Relaxed point defects in Na2Al2Si2Te2Se5S (P1)

Each is one defect in a periodic cell, named by the atoms that it adds and removes. Nearby atoms may have rearranged, and its site needn't be the most stable one. Unless it was free, the lattice is the bulk crystal's, which may come from another functional.

Al in place of one S atom (Al9Na8S3Se20Si8Te8, charge +2, atomic moments summing to 0.4 μB), relaxed in r2SCAN+rVV10:
56
Lattice="5.865 4.919 9.5781 12.4484 -0.0012 0.0003 1.8992 12.9493 0.0006" pbc="T T T"
Se 3.986 1.892 0.993
Na 7.604 7.202 1.012
Na 6.903 0.668 1.083
Se 9.932 1.905 1.225
Se 11.066 8.345 1.167
Se 4.837 8.433 1.159
Na 1 0.703 1.262
Al 4.563 4.126 1.588
Al 5.644 10.653 1.626
Al 10.844 4.068 1.719
Se 13.259 4.158 1.683
Al 11.912 10.55 1.656
Se 14.243 10.898 2.044
Se 7.97 10.92 2.118
Se 6.829 4.508 2.161
Si 12.788 5.152 3.631
S 11.223 11.422 3.634
S 4.904 11.613 3.556
Te 14.038 7.393 3.69
S 10.682 5.079 3.784
Al 3.375 5.29 3.767
Si 13.311 11.765 3.927
Si 6.99 11.879 3.938
Si 5.936 5.433 4.052
Te 6.662 7.839 4.193
Te 13.983 14.179 4.219
Te 7.7 14.287 4.194
Se 14.121 4.221 5.37
Na 9.702 2.995 5.646
Na 16.997 9.897 5.848
Se 6.921 4.453 5.893
Se 14.024 10.793 5.899
Se 7.696 10.899 5.914
Na 10.924 10.015 6.068
Al 14.248 6.551 6.25
Al 7.63 6.714 6.332
Al 14.775 13.03 6.425
Al 8.536 13.106 6.369
Se 9.967 7.089 6.682
Se 10.871 13.324 6.843
Na 6.409 15.955 6.802
Se 17.111 13.307 6.915
Se 16.431 7.038 6.986
Se 13.062 7.391 8.118
Se 6.864 7.563 8.408
Se 13.955 14.047 8.422
Se 7.763 13.993 8.464
Si 9.112 7.871 8.653
Si 15.233 7.796 8.793
Si 16.195 14.247 8.802
Si 10.023 14.28 8.76
Te 9.699 10.297 9.029
Te 10.744 16.677 8.953
Na 18.934 11.359 9.087
Te 16.873 16.663 9.084
Te 15.758 10.229 9.193

Al in place of one S atom (Al9Na8S3Se20Si8Te8, charge -2, atomic moments summing to 0.2 μB), loosely relaxed in r2SCAN+rVV10:
56
Lattice="5.865 4.919 9.5781 12.4484 -0.0012 0.0003 1.8992 12.9493 0.0006" pbc="T T T"
Se 3.898 1.942 1.026
Se 10.083 1.878 1.046
Na 6.914 1.203 1.111
Se 11.1 8.339 1.07
Se 4.868 8.417 1.099
Na 0.855 0.985 1.185
Na 1.95 7.038 1.191
Na 8.055 6.989 1.226
Al 10.834 4.11 1.498
Al 11.831 10.573 1.583
Al 4.444 4.273 1.75
Al 5.638 10.626 1.669
Se 14.166 10.971 1.928
Se 13.161 4.337 1.968
Se 7.973 11.03 1.99
Se 6.853 4.402 2.092
S 10.092 5.087 3.389
S 11.164 11.436 3.571
S 4.983 11.429 3.684
Si 12.179 5.286 3.838
Si 7.08 11.814 3.931
Si 13.262 11.778 3.863
Al 3.495 5.017 3.975
Si 5.933 5.301 4.049
Te 13.007 7.656 4.047
Te 6.97 7.739 4.122
Te 7.666 14.239 4.217
Te 13.888 14.186 4.187
Na 9.839 3.322 5.74
Se 12.647 4.278 5.811
Al 14.382 6.116 5.825
Na 10.944 9.57 5.763
Se 14.033 10.784 5.785
Se 7.102 4.368 5.929
Se 7.918 10.851 5.855
Na 5.05 9.599 6.011
Al 7.727 6.627 6.32
Al 14.746 13.009 6.353
Al 8.573 13.095 6.369
Na 6.328 16.222 6.619
Se 16.517 6.836 6.821
Se 10.051 6.911 6.784
Se 17.072 13.392 6.785
Se 10.882 13.514 6.801
Se 13.263 7.202 7.937
Se 6.912 7.673 8.318
Se 13.933 13.86 8.44
Se 7.748 13.995 8.441
Si 15.354 7.693 8.56
Si 9.171 7.879 8.651
Si 16.171 14.215 8.715
Si 10.004 14.36 8.745
Te 15.919 10.149 8.866
Te 9.947 10.244 8.868
Te 16.744 16.646 9.012
Te 10.68 16.751 9.084

Al in place of one Se atom (Al9Na8S4Se19Si8Te8, charge +1), relaxed in r2SCAN+rVV10:
56
Lattice="5.865 4.919 9.5781 12.4484 -0.0012 0.0003 1.8992 12.9493 0.0006" pbc="T T T"
Na 1.53 7.171 0.777
Na 0.955 0.671 0.958
Se 10.399 1.924 1.021
Se 4.906 8.408 0.994
Na 8.697 13.456 0.998
Na 7.933 7.104 1.13
Se 11.166 8.424 1.131
Se 3.951 1.829 1.191
Al 11.025 4.184 1.573
Al 5.76 10.573 1.603
Al 11.943 10.659 1.612
Al 4.659 4.038 1.721
Se 14.296 10.856 2.003
Se 7.006 4.33 2.05
Se 8.11 10.737 2.075
Se 13.221 4.715 2.437
S 9.921 4.97 3.409
S 5.085 11.41 3.604
S 11.314 11.637 3.561
S 3.998 4.888 3.71
Si 7.183 11.68 3.929
Si 13.427 11.857 3.852
Si 6.094 5.215 3.951
Si 11.857 5.447 4.086
Te 6.779 7.612 4.133
Te 7.787 14.117 4.116
Te 14.143 14.259 4.136
Na 8.973 2.378 4.258
Te 12.064 7.912 4.719
Se 6.889 4.165 5.823
Na 4.804 9.617 5.827
Se 14.146 10.867 5.811
Se 7.924 10.801 5.925
Al 7.908 6.326 6.137
Na 6.037 16.083 6.169
Se 12.211 4.702 6.294
Al 8.608 13.067 6.348
Na 11.17 10.627 6.37
Al 14.863 13.102 6.365
Al 10.386 6.517 6.609
Al 13.592 6.749 6.569
Se 15.959 6.889 6.689
Se 10.956 13.498 6.698
Se 17.197 13.397 6.828
Se 7.185 7.414 8.168
Se 7.863 14.17 8.328
Se 14.047 13.984 8.425
Si 10.131 14.39 8.648
Si 9.429 7.666 8.656
Se 13.092 7.688 8.675
Si 15.381 7.837 8.714
Si 16.285 14.278 8.732
Te 16.176 10.216 8.915
Te 10.92 16.739 8.986
Te 16.931 16.704 8.987
Te 9.756 10.167 9.125

Al in place of one Se atom (Al9Na8S4Se19Si8Te8, charge +3), relaxed in r2SCAN+rVV10:
56
Lattice="5.865 4.919 9.5781 12.4484 -0.0012 0.0003 1.8992 12.9493 0.0006" pbc="T T T"
Na 1.752 7.193 0.945
Se 5.05 8.415 0.914
Se 11.309 8.377 1.006
Se 4.005 1.839 1.185
Se 10.184 1.929 1.214
Na 8.086 7.265 1.22
Al 12.121 10.604 1.447
Na 9.511 13.236 1.404
Na 3.187 13.526 1.455
Al 4.687 4.114 1.584
Al 5.918 10.556 1.564
Al 10.822 4.246 1.666
Se 14.441 10.845 1.99
Se 6.987 4.504 2.1
Se 8.229 10.647 2.098
Se 13.084 4.598 2.342
S 11.367 11.62 3.349
S 5.163 11.547 3.448
S 3.86 5.037 3.483
S 9.87 5.211 3.508
Si 13.459 11.861 3.781
Si 5.93 5.332 3.94
Si 7.261 11.724 3.871
Si 11.891 5.588 4.005
Te 7.917 14.158 4.029
Te 14.12 14.277 4.127
Te 12.688 7.935 4.338
Na 9.072 2.548 4.377
Te 6.629 7.718 4.421
Na 3.748 2.931 5.603
Na 16.905 9.899 5.679
Se 14.04 10.888 5.793
Se 6.438 4.268 5.94
Na 10.963 10.303 5.881
Se 7.881 10.873 5.903
Se 12.341 4.659 6.185
Al 8.677 13.104 6.298
Al 14.848 13.093 6.349
Al 13.647 6.735 6.395
Al 6.24 6.505 6.646
Se 11.071 13.389 6.584
Se 17.215 13.243 6.743
Se 16.018 6.931 6.872
Al 10.827 5.784 7.879
Se 8.039 14.214 8.31
Se 14.137 14.043 8.408
Si 10.303 14.29 8.509
Se 12.887 7.469 8.559
Si 16.399 14.243 8.636
Se 6.905 7.371 8.707
Si 9.217 7.55 8.659
Te 17.173 16.635 8.79
Si 15.233 7.767 8.886
Te 9.795 10.014 8.867
Te 11.043 16.772 8.925
Te 15.867 10.167 8.981

Al in place of one Se atom (Al9Na8S4Se19Si8Te8, charge -1), loosely relaxed in r2SCAN+rVV10:
56
Lattice="5.865 4.919 9.5781 12.4484 -0.0012 0.0003 1.8992 12.9493 0.0006" pbc="T T T"
Se 4.991 8.503 0.933
Na 13.021 0.834 1.095
Na 7.053 0.886 1.088
Na 1.819 7.322 1.142
Se 11.289 8.452 1.097
Se 10.191 1.958 1.255
Na 8.469 7.075 1.295
Al 10.995 4.178 1.515
Se 3.508 1.998 1.554
Al 4.524 4.151 1.638
Al 5.799 10.657 1.598
Al 11.976 10.679 1.654
Se 6.918 4.357 1.899
Se 13.296 4.543 2.004
Se 8.13 10.95 1.992
Se 14.33 10.952 2.006
S 10.194 5.071 3.459
S 3.99 5.291 3.522
S 5.094 11.377 3.617
S 11.343 11.501 3.671
Si 6.104 5.33 3.815
Si 12.281 5.34 3.87
Si 7.175 11.755 3.904
Si 13.448 11.825 3.926
Te 7.036 7.638 4.136
Na 9.057 2.538 4.224
Te 12.922 7.745 4.209
Te 7.737 14.192 4.16
Te 14.072 14.23 4.233
Se 6.693 4.199 5.718
Na 16.069 3.527 5.838
Se 12.998 4.268 5.761
Se 14.257 10.844 5.849
Se 7.949 10.842 5.863
Na 4.99 9.415 6.068
Al 7.775 6.297 6.325
Al 8.638 13.092 6.349
Al 13.673 6.495 6.391
Na 11.413 9.913 6.357
Al 14.909 13.097 6.426
Se 10.992 13.494 6.677
Se 17.233 13.553 6.798
Se 15.926 6.909 6.953
Al 10.094 6.086 7.37
Se 12.151 7.044 8.123
Se 6.671 7.371 8.229
Se 7.911 14.181 8.346
Se 14.107 13.97 8.5
Si 10.167 14.437 8.581
Si 16.345 14.352 8.748
Si 8.882 7.565 8.92
Si 14.948 7.937 8.89
Te 16.19 10.281 8.928
Te 9.565 10.073 8.967
Te 10.836 16.882 9.016
Te 16.979 16.767 9.06

Al in place of one Se atom (Al9Na8S4Se19Si8Te8, charge -3), relaxed in r2SCAN+rVV10:
56
Lattice="5.865 4.919 9.5781 12.4484 -0.0012 0.0003 1.8992 12.9493 0.0006" pbc="T T T"
Se 10.089 1.951 1.048
Se 11.142 8.403 0.964
Se 4.163 1.995 1.228
Se 4.957 8.265 1.156
Na 2.243 6.996 1.436
Na 7.986 7.477 1.4
Na 7.029 0.8 1.459
Al 4.806 4.328 1.511
Al 11.875 10.614 1.546
Na 3.424 13.412 1.508
Al 10.883 4.136 1.599
Al 5.779 10.482 1.558
Se 8.097 10.572 1.902
Se 13.227 4.372 2.029
Se 7.064 4.729 2.033
Se 14.223 10.84 1.967
S 3.894 5.306 3.305
S 4.998 11.602 3.323
S 10.221 4.985 3.6
S 11.227 11.398 3.58
Si 7.218 12.108 3.565
Si 12.32 5.286 3.911
Si 13.331 11.714 3.868
Si 6.008 5.324 4.14
Te 13.904 14.161 4.098
Te 12.9 7.72 4.163
Te 6.852 7.767 4.486
Te 8.363 15.017 4.606
Na 9.905 9.155 5.119
Na 3.379 3.229 5.18
Na 9.345 3.009 5.583
Na 4.821 9.918 5.677
Se 7.702 11.048 5.678
Se 14.176 10.812 5.799
Se 13.09 4.385 5.875
Al 6.078 4.14 6.33
Al 14.844 13.068 6.28
Al 13.798 6.645 6.385
Al 8.576 13.146 6.369
Al 7.703 6.12 6.491
Se 17.165 13.524 6.664
Se 16.114 7.071 6.754
Se 10.062 6.745 6.931
Se 10.954 13.164 6.894
Se 14.036 14.004 8.303
Se 13.006 7.558 8.434
Se 6.958 7.203 8.646
Se 7.837 13.814 8.569
Si 16.267 14.365 8.619
Si 15.239 7.895 8.688
Si 9.153 7.684 8.795
Te 9.76 10.119 8.804
Si 10.083 14.12 8.764
Te 10.85 16.511 8.894
Te 15.996 10.275 9.004
Te 16.945 16.75 8.982

Al in place of one Se atom (Al9Na8S4Se19Si8Te8, charge +2, atomic moments summing to 0.4 μB), relaxed in r2SCAN+rVV10:
56
Lattice="5.865 4.919 9.5781 12.4484 -0.0012 0.0003 1.8992 12.9493 0.0006" pbc="T T T"
Na 1.507 7.231 0.792
Na 0.898 0.527 1.02
Se 10.398 1.929 1.016
Se 4.889 8.393 0.974
Na 8.75 13.376 0.984
Se 3.975 1.838 1.137
Na 7.966 7.151 1.055
Se 11.134 8.426 1.127
Al 11.038 4.187 1.579
Al 5.751 10.556 1.605
Al 11.934 10.653 1.608
Al 4.733 4.051 1.689
Se 7.075 4.354 2.016
Se 14.288 10.773 2.028
Se 8.101 10.699 2.073
Se 13.232 4.746 2.473
S 9.914 4.941 3.419
S 11.316 11.663 3.548
S 5.078 11.411 3.595
S 4.097 4.911 3.684
Si 13.435 11.84 3.849
Si 6.196 5.214 3.935
Si 7.178 11.67 3.915
Si 11.833 5.44 4.099
Te 7.797 14.109 4.07
Te 14.185 14.239 4.093
Na 9.051 2.256 4.172
Te 6.915 7.616 4.201
Te 11.969 7.915 4.758
Se 6.986 4.158 5.829
Na 4.773 9.677 5.835
Se 14.142 10.869 5.821
Se 7.916 10.814 5.918
Na 6.073 16.057 6.157
Se 12.146 4.71 6.327
Al 7.718 6.361 6.322
Na 11.191 10.69 6.318
Al 8.605 13.081 6.324
Al 14.876 13.107 6.349
Al 13.568 6.754 6.582
Al 10.438 6.576 6.675
Se 15.927 6.906 6.669
Se 10.953 13.517 6.68
Se 17.208 13.385 6.825
Se 7.034 7.436 8.312
Se 7.854 14.18 8.305
Se 14.046 14.03 8.384
Si 10.12 14.39 8.631
Si 9.282 7.701 8.689
Se 13.07 7.666 8.699
Si 15.368 7.841 8.713
Si 16.287 14.286 8.715
Te 16.164 10.217 8.924
Te 10.913 16.737 8.995
Te 16.968 16.703 8.969
Te 9.766 10.157 9.081

Al in place of one Se atom (Al9Na8S4Se19Si8Te8, charge -2, atomic moments summing to 0.3 μB), relaxed in r2SCAN+rVV10:
56
Lattice="5.865 4.919 9.5781 12.4484 -0.0012 0.0003 1.8992 12.9493 0.0006" pbc="T T T"
Se 11.153 8.395 0.961
Se 10.074 1.937 1.066
Se 4.968 8.289 1.176
Se 4.152 2.003 1.254
Na 8.006 7.481 1.335
Na 7.047 0.741 1.363
Na 2.189 7.044 1.435
Al 4.773 4.331 1.509
Al 5.799 10.51 1.54
Al 11.913 10.606 1.522
Na 3.41 13.405 1.512
Al 10.872 4.126 1.613
Se 8.12 10.59 1.887
Se 7.033 4.744 2.03
Se 14.254 10.826 1.981
Se 13.211 4.393 2.05
S 3.847 5.329 3.305
S 5.058 11.638 3.317
S 11.231 11.415 3.538
S 10.194 4.957 3.622
Si 7.273 12.078 3.582
Si 12.29 5.285 3.933
Si 13.333 11.711 3.863
Si 5.943 5.412 4.02
Te 13.931 14.154 4.09
Te 12.873 7.719 4.187
Te 6.822 7.784 4.498
Te 8.259 14.951 4.665
Na 9.993 9.176 5.105
Na 3.322 3.187 5.163
Na 9.485 2.847 5.546
Na 4.78 9.979 5.698
Se 7.723 10.994 5.69
Se 14.141 10.807 5.808
Se 13.067 4.371 5.89
Al 6.329 4.197 6.119
Al 14.84 13.052 6.281
Al 13.799 6.623 6.386
Al 8.576 13.08 6.432
Al 7.604 6.319 6.625
Se 17.17 13.472 6.659
Se 16.121 7.04 6.757
Se 10.951 13.129 6.919
Se 9.972 6.747 6.964
Se 14.049 14.018 8.297
Se 13.002 7.541 8.43
Se 7.841 13.819 8.596
Si 16.288 14.341 8.605
Se 6.905 7.313 8.745
Si 15.237 7.867 8.698
Si 9.131 7.722 8.845
Te 9.765 10.136 8.814
Si 10.091 14.123 8.779
Te 10.857 16.515 8.864
Te 17.022 16.72 8.92
Te 15.98 10.25 9.008

Al in place of one Te atom (Al9Na8S4Se20Si8Te7, charge +1), relaxed in r2SCAN+rVV10:
56
Lattice="5.865 4.919 9.5781 12.4484 -0.0012 0.0003 1.8992 12.9493 0.0006" pbc="T T T"
Se 3.846 2.277 0.829
Se 10.262 2.029 1.048
Na 8.109 7.068 1.053
Se 11.123 8.471 1.098
Na 0.929 1.163 1.343
Na 7.432 0.924 1.436
Se 5.204 8.244 1.353
Al 11.011 4.268 1.512
Al 4.613 4.469 1.458
Al 5.693 10.622 1.495
Al 11.965 10.684 1.549
Se 6.995 4.416 1.942
Se 8.009 11.104 1.861
Se 13.342 4.58 1.986
Se 14.284 11.069 1.982
Na 2.689 7.253 2.363
S 10.26 5.181 3.449
S 4.981 11.64 3.397
S 11.21 11.496 3.531
S 4.024 5.058 3.604
Si 6.142 5.292 3.848
Si 12.349 5.453 3.849
Si 7.07 11.823 3.814
Si 13.3 11.841 3.904
Te 6.786 7.694 4.15
Na 9.892 8.919 4.227
Te 12.904 7.87 4.28
Te 13.772 14.288 4.279
Te 7.94 14.094 4.536
Se 7.655 10.517 5.639
Na 16.042 3.323 5.841
Se 6.848 4.334 5.802
Se 13.021 4.448 5.818
Na 4.606 9.765 5.792
Se 14.146 10.873 5.803
Na 10.049 3.737 5.923
Al 7.544 6.562 6.376
Al 14.819 13.111 6.361
Al 13.726 6.665 6.452
Al 8.62 12.49 6.476
Se 9.868 6.974 6.687
Se 16.083 6.962 6.738
Se 17.147 13.48 6.807
Se 10.915 12.137 7.299
Se 6.701 7.618 8.304
Si 8.944 8.169 8.447
Se 13.996 14.034 8.417
Se 13.03 7.578 8.53
Si 15.297 7.885 8.68
Si 16.236 14.357 8.726
Te 10.416 16.093 8.742
Te 16.045 10.285 8.891
Al 9.569 10.578 8.912
Se 7.956 12.665 8.857
Si 10.107 13.616 8.93
Te 17 16.745 8.94

Al in place of one Te atom (Al9Na8S4Se20Si8Te7, charge +3), loosely relaxed in r2SCAN+rVV10:
56
Lattice="5.865 4.919 9.5781 12.4484 -0.0012 0.0003 1.8992 12.9493 0.0006" pbc="T T T"
Se 3.724 2.229 0.831
Na 8.106 7.095 1.024
Na 13.102 0.876 1.082
Se 11.188 8.429 1.148
Se 10.352 2.071 1.171
Se 5.027 8.083 1.254
Al 5.679 10.426 1.54
Na 9.671 13.553 1.466
Al 11.064 4.344 1.583
Al 12.02 10.648 1.562
Se 8.021 10.888 1.911
Al 4.806 3.857 2.028
Se 7.056 4.387 2.059
Se 13.386 4.734 2.05
Na 14.629 7.618 2.072
Se 14.332 10.982 2.061
S 4.984 11.484 3.442
S 10.285 5.268 3.51
S 11.223 11.55 3.494
S 4.063 5.051 3.711
Si 7.051 11.798 3.734
Si 12.372 5.54 3.937
Si 13.318 11.849 3.946
Si 6.201 5.36 3.968
Te 6.784 7.77 4.147
Na 9.935 8.938 4.063
Te 7.817 14.18 4.201
Te 13.892 14.278 4.273
Te 12.927 7.928 4.487
Se 7.719 10.642 5.736
Na 15.756 3.186 5.77
Na 10.081 3.6 5.81
Na 16.844 9.66 5.8
Se 6.956 4.437 5.906
Se 12.988 4.451 5.883
Se 14.05 10.888 5.891
Al 8.571 12.858 6.231
Al 7.608 6.707 6.393
Al 14.831 13.097 6.402
Al 13.751 6.621 6.597
Se 9.913 7.254 6.749
Se 17.177 13.373 6.831
Se 16.113 6.915 6.873
Se 10.848 12.365 7.076
Al 9.064 10.782 7.972
Se 6.723 7.814 8.311
Si 8.936 8.303 8.515
Se 14.061 14.067 8.459
Se 7.859 12.964 8.608
Se 13.065 7.454 8.716
Si 15.318 7.853 8.805
Si 10.08 13.721 8.847
Si 16.318 14.304 8.75
Te 10.562 16.163 8.807
Te 16.008 10.272 8.95
Te 17.151 16.673 8.915

Al in place of one Te atom (Al9Na8S4Se20Si8Te7, charge -1), relaxed in r2SCAN+rVV10:
56
Lattice="5.865 4.919 9.5781 12.4484 -0.0012 0.0003 1.8992 12.9493 0.0006" pbc="T T T"
Na 1.041 0.907 1.126
Se 3.98 1.765 1.077
Se 10.18 1.93 1.057
Se 4.874 8.342 1.072
Se 11.109 8.399 1.087
Na 6.845 0.805 1.164
Na 7.93 7.147 1.162
Na 1.918 7.445 1.269
Al 10.961 4.144 1.548
Al 4.273 4.209 1.563
Al 5.643 10.562 1.63
Al 11.862 10.628 1.597
Se 6.76 4.471 1.877
Se 13.297 4.495 1.942
Se 7.985 10.867 2.016
Se 14.205 10.954 1.964
S 10.265 5.019 3.514
S 4.96 11.43 3.606
S 11.199 11.461 3.595
S 3.917 4.941 3.752
Si 6.017 5.278 3.863
Si 12.358 5.329 3.853
Si 7.064 11.738 3.92
Si 13.298 11.788 3.889
Te 6.766 7.68 4.149
Te 13.027 7.739 4.161
Te 7.767 14.127 4.243
Te 13.959 14.201 4.158
Na 10.621 9.458 5.706
Se 6.868 4.36 5.817
Se 13.109 4.35 5.795
Se 14.06 10.827 5.83
Na 9.905 3.367 5.893
Na 4.804 9.668 5.924
Se 7.84 10.754 5.891
Na 3.9 3.194 6.004
Al 13.873 6.567 6.336
Al 14.793 13.055 6.348
Al 7.681 6.585 6.358
Al 8.616 12.944 6.435
Se 10.034 6.625 6.69
Se 16.199 6.905 6.805
Se 10.933 13.414 6.786
Se 17.12 13.402 6.799
Se 13.045 7.537 8.362
Se 7.061 7.731 8.358
Se 13.981 13.975 8.404
Se 7.773 14.063 8.377
Si 9.433 7.826 8.638
Si 15.292 7.82 8.692
Si 10.03 14.281 8.699
Si 16.222 14.282 8.713
Al 9.467 10.306 8.879
Te 15.97 10.227 8.955
Te 10.716 16.672 9.022
Te 16.87 16.698 8.993

Al in place of one Te atom (Al9Na8S4Se20Si8Te7, charge -3), relaxed in r2SCAN+rVV10:
56
Lattice="5.865 4.919 9.5781 12.4484 -0.0012 0.0003 1.8992 12.9493 0.0006" pbc="T T T"
Na 7.706 6.966 0.948
Se 10.144 1.907 0.978
Se 10.995 8.42 1.045
Se 4.051 1.881 1.059
Na 7.063 1.091 1.268
Na 3.273 13.507 1.416
Al 11.887 10.582 1.547
Al 4.781 4.115 1.591
Al 10.993 4.081 1.568
Na 2.698 7.182 1.623
Al 5.711 10.634 1.801
Se 7.114 4.228 1.958
Se 13.327 4.337 2.018
Se 14.227 10.834 1.979
Se 8.035 11.244 2.031
Se 5.239 8.472 2.618
S 4.134 5.079 3.511
S 4.952 11.972 3.519
S 10.301 4.879 3.579
S 11.217 11.401 3.553
Si 6.326 5.481 3.847
Si 12.386 5.223 3.882
Al 7.275 7.766 3.897
Si 13.309 11.705 3.883
Si 7.054 12.09 3.901
Te 12.965 7.67 4.072
Te 13.882 14.146 4.116
Te 7.769 14.427 4.332
Na 9.91 9.097 4.711
Na 4.661 9.659 5.321
Se 14.155 10.789 5.81
Se 7.621 10.906 5.784
Se 6.848 4.422 5.875
Se 13.15 4.36 5.867
Na 9.59 3.213 5.96
Na 3.954 3.533 6
Al 13.848 6.622 6.291
Al 7.273 6.855 6.315
Al 14.776 13.057 6.314
Al 8.505 13.066 6.455
Se 10.836 13.301 6.613
Se 16.191 6.994 6.684
Se 9.789 6.883 6.776
Se 17.068 13.53 6.758
Se 13.061 7.622 8.293
Se 13.906 13.969 8.356
Se 7.734 13.771 8.543
Si 15.31 7.867 8.624
Se 6.821 7.408 8.683
Si 9.07 7.775 8.721
Si 16.146 14.323 8.688
Si 10.136 13.708 8.88
Te 9.832 10.186 8.958
Te 16.094 10.232 8.964
Te 16.855 16.727 9.001
Te 10.685 16.315 9.094

Al in place of one Te atom (Al9Na8S4Se20Si8Te7, charge +2, atomic moments summing to 0.4 μB), relaxed in r2SCAN+rVV10:
56
Lattice="5.865 4.919 9.5781 12.4484 -0.0012 0.0003 1.8992 12.9493 0.0006" pbc="T T T"
Se 3.844 2.123 0.895
Se 10.275 2.043 1.049
Na 8.168 7.119 1.047
Se 11.133 8.478 1.096
Se 5.196 8.203 1.328
Na 7.485 0.878 1.418
Na 13.302 1.141 1.397
Al 4.624 4.269 1.532
Al 11.016 4.286 1.51
Al 5.689 10.597 1.494
Al 11.963 10.697 1.541
Se 6.977 4.43 1.902
Se 8.004 11.073 1.868
Se 13.351 4.606 1.987
Se 14.282 11.062 1.991
Na 2.652 7.35 2.412
S 4.971 11.632 3.385
S 10.265 5.186 3.455
S 11.201 11.522 3.517
S 4.011 5.066 3.561
Si 6.14 5.332 3.827
Si 7.059 11.812 3.81
Si 12.354 5.468 3.859
Si 13.292 11.848 3.905
Te 6.785 7.727 4.125
Na 9.887 8.981 4.144
Te 12.877 7.89 4.31
Te 13.769 14.294 4.289
Te 7.94 14.09 4.532
Se 7.619 10.509 5.65
Se 6.855 4.402 5.791
Se 13.039 4.453 5.815
Na 4.538 9.809 5.762
Se 14.116 10.879 5.812
Na 16.026 3.322 5.863
Na 10.085 3.667 5.898
Al 7.549 6.639 6.36
Al 14.818 13.111 6.367
Al 13.747 6.667 6.453
Al 8.599 12.483 6.46
Se 9.892 7.032 6.717
Se 16.106 6.981 6.743
Se 17.146 13.477 6.809
Se 10.914 12.107 7.28
Se 6.752 7.71 8.335
Se 13.993 14.047 8.417
Se 13.044 7.573 8.532
Si 8.998 8.059 8.545
Si 15.308 7.899 8.685
Si 16.236 14.361 8.724
Te 10.41 16.066 8.732
Al 9.559 10.58 8.815
Te 16.049 10.298 8.886
Se 7.961 12.602 8.871
Si 10.105 13.601 8.918
Te 16.993 16.751 8.933

Al in place of one Te atom (Al9Na8S4Se20Si8Te7, charge -2, atomic moments summing to 0.3 μB), relaxed in r2SCAN+rVV10:
56
Lattice="5.865 4.919 9.5781 12.4484 -0.0012 0.0003 1.8992 12.9493 0.0006" pbc="T T T"
Na 6.826 6.816 0.359
Se 4.056 1.792 1.013
Se 10.25 1.951 0.98
Se 11.019 8.458 1.124
Na 7.14 0.98 1.294
Na 3.136 13.566 1.298
Al 4.772 4.003 1.592
Al 10.981 4.171 1.563
Na 2.562 7.109 1.576
Al 11.922 10.627 1.571
Se 7.118 4.184 1.938
Al 5.686 10.661 1.859
Se 13.33 4.426 1.973
Se 14.253 10.907 2.022
Se 8.033 11.138 2.137
Se 5.115 8.504 2.689
S 4.116 4.954 3.513
S 10.325 4.959 3.59
S 11.222 11.479 3.555
S 4.955 12.019 3.553
Si 6.279 5.339 3.791
Si 12.422 5.289 3.87
Al 7.006 7.664 3.928
Si 13.31 11.783 3.913
Si 7.049 12.062 3.971
Te 13.019 7.728 4.102
Te 13.927 14.214 4.149
Te 7.806 14.384 4.389
Na 9.879 9.161 4.627
Na 4.506 9.823 5.415
Se 13.215 4.385 5.826
Na 9.669 3.144 5.892
Se 6.9 4.448 5.859
Se 7.592 10.866 5.854
Se 14.105 10.864 5.861
Na 3.889 3.45 6
Al 13.916 6.637 6.292
Al 7.514 6.8 6.298
Al 14.792 13.119 6.358
Al 8.545 13.005 6.506
Se 10.878 13.264 6.591
Se 9.948 6.887 6.738
Se 16.254 7.041 6.682
Se 17.095 13.529 6.838
Se 13.127 7.567 8.326
Se 13.921 14.028 8.399
Se 6.918 7.503 8.541
Si 15.369 7.892 8.632
Se 7.862 13.679 8.638
Si 9.176 7.76 8.679
Si 16.159 14.339 8.76
Si 10.269 13.668 8.867
Te 9.901 10.171 8.971
Te 16.02 10.289 8.978
Te 16.867 16.751 9.026
Te 10.719 16.278 9.111

Al in place of one Na atom (Al9Na7S4Se20Si8Te8, charge +2), relaxed in r2SCAN+rVV10:
56
Lattice="5.865 4.919 9.5781 12.4484 -0.0012 0.0003 1.8992 12.9493 0.0006" pbc="T T T"
Na 7.884 7.163 0.918
Se 11.222 8.585 0.944
Na 7.177 0.635 1.041
Na 13.951 7.156 1.032
Se 9.956 2.014 1.091
Se 5.008 8.275 1.109
Al 3.42 13.278 1.211
Se 3.805 1.728 1.32
Al 12.042 10.807 1.341
Al 10.798 4.2 1.594
Al 5.911 10.411 1.688
Se 14.505 11.09 1.708
Al 4.486 4.119 1.809
Se 13.135 4.511 2.045
Se 6.833 4.45 2.087
Se 8.232 10.724 2.057
S 11.487 11.666 3.357
S 10.088 5.11 3.549
S 5.175 11.462 3.544
Te 14.557 14.236 3.607
Si 13.569 11.904 3.664
S 3.861 5.023 3.762
Si 12.179 5.423 3.909
Si 7.292 11.737 3.884
Si 5.982 5.279 4.033
Te 12.871 7.836 4.149
Te 7.99 14.134 4.093
Te 6.695 7.646 4.474
Se 14.198 10.996 5.644
Na 9.774 3.298 5.693
Na 10.705 9.611 5.672
Na 3.825 3.162 5.839
Na 4.53 9.695 5.787
Se 6.725 4.159 5.938
Se 12.865 4.461 5.869
Se 7.951 10.825 5.886
Al 15.151 13.153 6.075
Al 8.736 13.061 6.341
Al 13.673 6.675 6.366
Al 7.398 6.331 6.621
Se 17.42 13.393 6.697
Se 15.998 7.038 6.799
Se 11.073 13.417 6.817
Se 9.714 6.808 6.966
Se 14.196 14.145 8.037
Se 12.862 7.639 8.41
Se 7.925 13.999 8.395
Si 16.416 14.403 8.509
Si 15.113 7.919 8.717
Te 17.083 16.829 8.746
Si 10.152 14.21 8.752
Si 8.911 7.61 8.92
Se 6.669 6.918 8.957
Te 15.912 10.297 8.958
Te 9.484 10.021 9.133
Te 10.952 16.64 9.116
